Relaxed structures from a DFT study of the aqueous equilibrium [MoO2(HPO4)(OH)(H2O)2]⁻ ⇌ [MoO2(PO4)(OH)(H2O)]²⁻ + H2O + H⁺; ligand, in any protonation state: phosphate

They can include metastable forms and fragments. Learned potentials proposed many of the starting structures.

A dissolved species (1 H, 1 Mo, 7 O and 1 P atoms, charge -2, singlet), relaxed in B3LYP-D4 in a continuum of water:
10
pbc="F F F"
Mo 0.113 1.713 -0.64
O -0.845 -2.003 -0.147
P 0.301 -1.275 0.744
O 1.589 -1.537 0.031
O 0.151 -1.665 2.182
O -0.088 0.279 0.622
O -0.372 1.189 -2.22
O -0.89 3.037 -0.135
O 1.767 2.234 -0.7
H -1.726 -1.972 0.263

A dissolved species (1 H, 1 Mo, 7 O and 1 P atoms, charge -2, singlet), relaxed in B3LYP-D4 in a continuum of water:
10
pbc="F F F"
Mo 0.928 -0.158 1.571
O 0.116 -0.666 -0.094
P -1.058 -0.147 -1.059
O -2.122 0.528 -0.253
O -1.419 -1.273 -1.977
O -0.331 1.039 -1.898
O -0.073 -0.655 2.899
O 1.143 1.561 1.636
O 2.473 -0.94 1.69
H 0.342 0.712 -2.517

A dissolved species (1 H, 1 Mo, 7 O and 1 P atoms, charge -2, singlet), relaxed in B3LYP-D4 in a continuum of water:
10
pbc="F F F"
Mo -1.303 1.014 0.846
O -0.338 -1.782 -1.061
P 0.844 -1.105 -0.441
O 0.347 0.087 0.515
O 1.854 -1.909 0.316
O 1.574 -0.305 -1.65
O -2.477 -0.072 1.517
O -1.929 1.681 -0.628
O -0.993 2.296 1.974
H 2.42 0.094 -1.388

A dissolved species (3 H, 1 Mo, 8 O and 1 P atoms, charge -2, singlet), relaxed in B3LYP-D4 in a continuum of water:
13
pbc="F F F"
Mo -0.532 0.976 -0.961
O -0.421 -0.911 -0.257
P 0.268 -1.732 0.893
O 0.256 -0.917 2.164
O 1.84 -1.795 0.469
O -0.294 -3.121 0.928
O 0.677 0.706 -2.156
O -0.429 2.918 -1.149
O -2.119 0.737 -1.584
O -0.241 1.423 0.923
H 2.004 -2.361 -0.303
H -0.918 3.434 -0.488
H -0.091 0.643 1.519

A dissolved species (3 H, 1 Mo, 8 O and 1 P atoms, charge -2, singlet), relaxed in B3LYP-D4 in a continuum of water:
13
pbc="F F F"
Mo -0.94 0.296 -0.596
O 0.181 -1.297 0.242
P 0.815 -0.499 1.466
O 0.592 -1.168 2.793
O -0.081 0.806 1.264
O 2.26 -0.146 1.127
O -0.851 -0.42 -2.158
O -1.361 1.942 -0.849
O -2.59 -0.352 0.093
O 1.264 0.977 -1.117
H -2.719 -1.315 0.047
H 1.857 0.637 -0.385
H 1.571 0.538 -1.926

A dissolved species (1 H, 1 Mo, 7 O and 1 P atoms, charge -2, singlet), relaxed in B3LYP-D4 in a continuum of water:
10
pbc="F F F"
Mo 0.628 -0.765 1.536
O -0.19 1.75 -1.259
P -0.786 0.24 -1.269
O -2.117 0.331 -0.595
O -0.686 -0.338 -2.647
O 0.25 -0.558 -0.336
O 2.24 -1.384 1.709
O -0.496 -1.874 2.256
O 0.506 0.765 2.342
H 0.652 1.834 -1.738

A dissolved species (3 H, 1 Mo, 8 O and 1 P atoms, charge -2, singlet), relaxed in B3LYP-D4 in a continuum of water:
13
pbc="F F F"
Mo 0.613 -0.742 -1.357
O -0.87 0.785 -0.734
P 0.032 1.519 0.291
O 1.339 0.704 0.142
O 0.101 3.003 0.182
O -0.479 1.104 1.779
O 1.919 -1.817 -0.935
O -0.689 -1.765 -1.904
O 1.161 0.098 -2.772
O -0.277 -1.608 0.937
H -0.536 -0.858 1.507
H -1.208 1.652 2.113
H -1.106 -2.076 0.751

A dissolved species (5 H, 1 Mo, 9 O and 1 P atoms, charge -2, singlet), relaxed in B3LYP-D4 in a continuum of water:
16
pbc="F F F"
Mo 1.766 0.078 -0.043
O -1.914 0.02 -0.339
P -1.356 -1.386 -0.131
O 0.199 -1.284 -0.086
O -1.837 -2.457 -1.06
O -1.792 -1.887 1.356
O 2.307 1.738 -0.13
O 2.423 -0.505 1.457
O 2.678 -0.729 -1.283
O -0.026 1.149 1.234
O 0.231 0.897 -1.749
H -1.517 -1.277 2.06
H 0.082 2.111 1.18
H -0.872 0.945 0.759
H 0.311 1.86 -1.819
H -0.682 0.726 -1.404

A dissolved species (1 H, 1 Mo, 7 O and 1 P atoms, charge -2, singlet), relaxed in B3LYP-D4 in a continuum of water:
10
pbc="F F F"
Mo 0.318 1.444 -0.961
O -0.043 0.512 0.679
P -0.583 -0.933 1.129
O -0.713 -0.941 2.617
O -1.755 -1.306 0.273
O 0.672 -1.909 0.791
O 1.438 2.731 -0.64
O -1.147 2.103 -1.617
O 1.011 0.347 -2.111
H 0.802 -2.048 -0.162

A dissolved species (1 H, 1 Mo, 7 O and 1 P atoms, charge -2, singlet), relaxed in B3LYP-D4 in a continuum of water:
10
pbc="F F F"
Mo -0.031 1.805 -0.075
O 0.083 0.071 0.738
P 0.427 -1.451 0.359
O 0.115 -2.291 1.559
O 1.781 -1.527 -0.269
O -0.626 -1.777 -0.834
O -0.293 2.988 1.169
O 1.442 2.165 -0.916
O -1.35 1.846 -1.201
H -1.547 -1.828 -0.529

A dissolved species (5 H, 1 Mo, 9 O and 1 P atoms, charge -2, singlet), relaxed in B3LYP-D4 in a continuum of water:
16
pbc="F F F"
Mo 0.526 -1.247 -0.477
O -1.147 -0.764 0.343
P -1.931 0.51 1.001
O -0.993 0.986 2.124
O -3.263 -0.007 1.489
O -2.028 1.533 -0.138
O 0.904 -2.596 0.508
O -0.03 -1.908 -1.956
O 2.304 -0.806 -1.121
O 0.12 0.916 -1.452
O 1.234 0.232 1.146
H 2.959 -0.556 -0.451
H -0.744 1.262 -1.05
H -0.035 0.837 -2.405
H 1.716 1.002 0.806
H 0.409 0.607 1.633

A dissolved species (3 H, 1 Mo, 8 O and 1 P atoms, charge -2, singlet), relaxed in B3LYP-D4 in a continuum of water:
13
pbc="F F F"
Mo -0.548 0.19 1.329
O 0.795 -1.171 -1.868
P -0.133 0.014 -2.022
O -1.097 0.015 -3.167
O 0.766 1.359 -2.224
O -0.884 0.242 -0.661
O -0.221 1.877 1.418
O -2.197 -0.168 1.671
O 0.716 -1.212 0.817
O 0.203 -0.158 3.098
H 1.47 1.448 -1.561
H 0.815 -1.343 -0.163
H 0.313 -1.094 3.333

A dissolved species (5 H, 1 Mo, 9 O and 1 P atoms, charge -2, singlet), relaxed in B3LYP-D4 in a continuum of water:
16
pbc="F F F"
Mo 0.525 -1.218 -0.498
O -1.11 -0.725 0.379
P -1.884 0.56 1.035
O -0.982 0.996 2.196
O -3.248 0.069 1.456
O -1.909 1.599 -0.097
O 1.046 -2.519 0.484
O -0.151 -1.958 -1.889
O 2.286 -0.768 -1.176
O 0.152 0.9 -1.443
O 1.281 0.33 1.143
H 2.337 0.077 -1.651
H -0.689 1.283 -1
H -0.049 0.826 -2.389
H 0.485 0.631 1.696
H 1.91 -0.083 1.754

A dissolved species (1 H, 1 Mo, 7 O and 1 P atoms, charge -2, singlet), relaxed in B3LYP-D4 in a continuum of water:
10
pbc="F F F"
Mo 0.165 -1.259 -1.237
O -0.565 0.357 -0.494
P -0.135 1.399 0.653
O 1.36 1.417 0.759
O -0.883 2.673 0.437
O -0.771 0.735 1.992
O 0.669 -2.315 0.043
O -1.063 -2.04 -2.184
O 1.53 -0.897 -2.245
H -0.307 -0.07 2.276

A dissolved species (3 H, 1 Mo, 8 O and 1 P atoms, charge -2, singlet), relaxed in B3LYP-D4 in a continuum of water:
13
pbc="F F F"
Mo -0.641 0.3 -1.074
O 0.152 1.587 0.245
P -0.232 0.862 1.644
O -1.12 -0.246 0.948
O -0.998 1.782 2.548
O 1.027 0.241 2.222
O -1.121 -1.518 -1.473
O 0.522 0.681 -2.286
O -2.078 1.08 -1.56
O 1.353 -1.064 -0.176
H -0.486 -2.178 -1.148
H 2.162 -0.801 -0.64
H 1.46 -0.725 0.75

A dissolved species (5 H, 1 Mo, 9 O and 1 P atoms, charge -2, singlet), relaxed in B3LYP-D4 in a continuum of water:
16
pbc="F F F"
Mo 1.235 0.774 -0.441
O -0.129 0.68 1.152
P -1.267 -0.278 1.636
O -1.831 0.135 2.965
O -2.287 -0.449 0.514
O -0.502 -1.693 1.848
O 2.486 1.5 0.47
O 1.964 0.396 -1.955
O 0.3 2.411 -0.929
O 1.368 -1.158 0.102
O -0.772 -0.027 -1.567
H -0.462 2.275 -1.514
H 0.255 -1.72 1.193
H 1.691 -1.741 -0.602
H -1.451 -0.238 -0.85
H -0.6 -0.866 -2.02

A dissolved species with 12 outer waters (25 H, 1 Mo, 19 O and 1 P atoms, charge -2, singlet), relaxed in B3LYP-D4 in a continuum of water:
46
pbc="F F F"
Mo 0.502 0.973 1.858
O 0.212 0.469 -0.203
P -1.337 0.666 -0.274
O -1.564 1.001 1.224
O -2.075 -0.496 -0.86
O -1.66 1.993 -1.084
O -0.143 0.807 3.477
O 1.105 2.585 1.718
O 1.869 -0.119 1.844
H -1.729 1.873 -2.094
O 1.772 0.246 -2.371
H 1.211 0.357 -1.564
H 1.954 1.174 -2.652
O -2.07 -1.201 3.987
H -1.718 -1.962 3.475
H -1.414 -0.49 3.834
O 1.23 -3.092 -1.383
H 1.896 -2.489 -0.968
H 1.002 -2.656 -2.219
O -0.609 -0.845 -3.4
H -1.092 -0.95 -2.557
H 0.281 -0.518 -3.132
O -1.76 1.632 -3.654
H -1.331 0.739 -3.712
H -1.146 2.24 -4.095
O 2.14 2.952 -2.85
H 1.566 3.295 -2.118
H 1.747 3.305 -3.662
O 1.719 -2.643 3.056
H 1.789 -1.757 2.641
H 0.79 -2.913 2.886
O -0.953 -3.299 2.523
H -1.074 -3.204 1.536
H -1.24 -4.199 2.738
O -1.222 -3.006 -0.12
H -0.329 -3.048 -0.539
H -1.561 -2.11 -0.357
O 3.079 -1.294 -0.378
H 2.679 -0.871 0.415
H 2.869 -0.678 -1.11
O 0.525 3.819 -0.798
H -0.29 3.294 -0.935
H 0.859 3.483 0.059
O -2.172 2.555 4.257
H -1.454 1.943 3.981
H -2.853 2.441 3.578

A dissolved species with 12 outer waters (25 H, 1 Mo, 19 O and 1 P atoms, charge -2, singlet), relaxed in B3LYP-D4 in a continuum of water:
46
pbc="F F F"
Mo 0.893 0.723 1.62
O 0.26 0.662 -0.168
P -1.013 0.48 -1.123
O -2.089 1.445 -0.705
O -1.38 -0.988 -1.112
O -0.48 0.926 -2.539
O 0.062 -0.442 2.604
O 0.638 2.301 2.283
O 2.602 0.373 1.623
H 0.085 0.24 -3.05
O 2.663 -1.808 -2.116
H 3.079 -1.046 -1.651
H 1.997 -2.181 -1.485
O -3.944 0.429 1.086
H -3.452 -0.383 1.344
H -3.353 0.82 0.4
O 0.837 -0.84 -3.876
H 1.549 -1.19 -3.275
H 0.13 -1.527 -3.855
O 0.645 -2.851 -0.603
H 0.792 -2.92 0.37
H -0.065 -2.183 -0.722
O -1.347 -2.489 -3.388
H -1.46 -1.947 -2.568
H -2.113 -2.275 -3.941
O -3.481 2.564 2.827
H -2.822 3.01 2.253
H -3.705 1.757 2.308
O 3.851 0.387 -0.88
H 4.796 0.23 -0.732
H 3.461 0.429 0.02
O -2.217 -1.756 1.439
H -1.498 -1.353 1.964
H -1.937 -1.583 0.511
O 1.135 -3.04 2.125
H 2.095 -2.819 2.14
H 0.704 -2.205 2.402
O -1.55 3.522 0.963
H -0.766 3.21 1.46
H -1.734 2.784 0.327
O -0.754 5.67 -0.566
H -1.448 6.339 -0.469
H -1.058 4.913 -0.007
O 3.756 -2.104 2.006
H 3.417 -1.185 1.9
H 4.223 -2.101 2.855

A dissolved species with 12 outer waters (27 H, 1 Mo, 20 O and 1 P atoms, charge -2, singlet), relaxed in B3LYP-D4 in a continuum of water:
49
pbc="F F F"
Mo -0.49 0.267 -2.04
O 0.24 1.791 -0.887
P -0.036 1.201 0.577
O -0.792 -0.083 0.058
O -0.906 2.111 1.401
O 1.284 0.804 1.222
O -0.855 -1.579 -2.249
O 0.56 0.658 -3.356
O -2 0.91 -2.476
O 1.753 -0.694 -1.116
H -0.229 -2.28 -1.921
H 2.464 -0.279 -1.665
H 1.851 -0.309 -0.217
O 0.961 -3.248 -1.165
H 1.515 -2.429 -1.135
H 1.456 -3.904 -1.678
O -3.1 -2.808 1.278
H -2.104 -2.822 1.28
H -3.379 -3.656 1.654
O 1.074 -0.467 3.622
H 1.679 -0.025 4.236
H 1.212 -0.009 2.753
O 3.401 0.673 -2.824
H 3.282 1.52 -2.326
H 2.607 0.646 -3.389
O -3.651 1.735 0.968
H -2.692 1.928 1.062
H -3.772 0.93 1.52
O -1.479 0.719 3.765
H -0.632 0.224 3.84
H -1.322 1.299 2.985
O -0.43 -2.515 1.196
H 0.03 -3.012 0.492
H -0.512 -1.605 0.816
O 3.51 2.345 1.215
H 2.702 1.772 1.266
H 4.257 1.728 1.257
O 2.7 2.921 -1.385
H 1.798 2.558 -1.22
H 3.136 2.832 -0.506
O 1.419 3.305 -4.039
H 1.066 2.406 -3.887
H 1.99 3.452 -3.265
O -3.742 -0.489 2.698
H -3.514 -1.321 2.225
H -2.905 -0.184 3.121
O -3.461 -2.378 -1.486
H -3.382 -2.548 -0.522
H -2.563 -2.092 -1.755

A dissolved species with 12 outer waters (27 H, 1 Mo, 20 O and 1 P atoms, charge -2, singlet), relaxed in B3LYP-D4 in a continuum of water:
49
pbc="F F F"
Mo -0.706 -0.721 -1.922
O -0.236 0.706 -0.572
P -0.482 -0.087 0.798
O -1.044 -1.381 0.087
O -1.5 0.594 1.674
O 0.859 -0.368 1.456
O -0.801 -2.545 -2.36
O 0.369 -0.053 -3.111
O -2.259 -0.205 -2.399
O 1.636 -1.537 -0.961
H -0.154 -3.22 -2.018
H 2.319 -1.041 -1.468
H 1.656 -1.183 -0.044
O 0.183 4.321 2.056
H 0.457 5.042 2.641
H -0.083 3.589 2.669
O -2.433 2.407 -3.576
H -1.613 2.339 -4.12
H -2.524 1.513 -3.19
O 1.22 -2.814 2.651
H 0.551 -3.355 2.174
H 1.134 -1.931 2.218
O 1.071 -4.138 -1.254
H 1.66 -4.678 -1.801
H 1.531 -3.275 -1.105
O 1.592 0.548 3.941
H 1.372 0.254 3.023
H 1.37 -0.236 4.49
O -0.608 2.23 3.66
H -0.997 1.657 2.953
H 0.195 1.722 3.919
O -1.733 3.814 -1.334
H -2.019 4.732 -1.449
H -1.983 3.359 -2.178
O -0.015 2.024 -4.885
H -0.098 1.657 -5.778
H 0.19 1.251 -4.311
O 3.095 0.037 -2.689
H 3.592 -0.436 -3.373
H 2.18 0.108 -3.039
O -3.257 2.41 0.559
H -2.633 1.749 0.937
H -2.719 2.92 -0.086
O 0.858 -1.888 5.185
H 1.537 -2.285 5.751
H 0.962 -2.336 4.305
O -0.695 -3.956 0.957
H -0.101 -4.277 0.25
H -0.897 -3.034 0.668
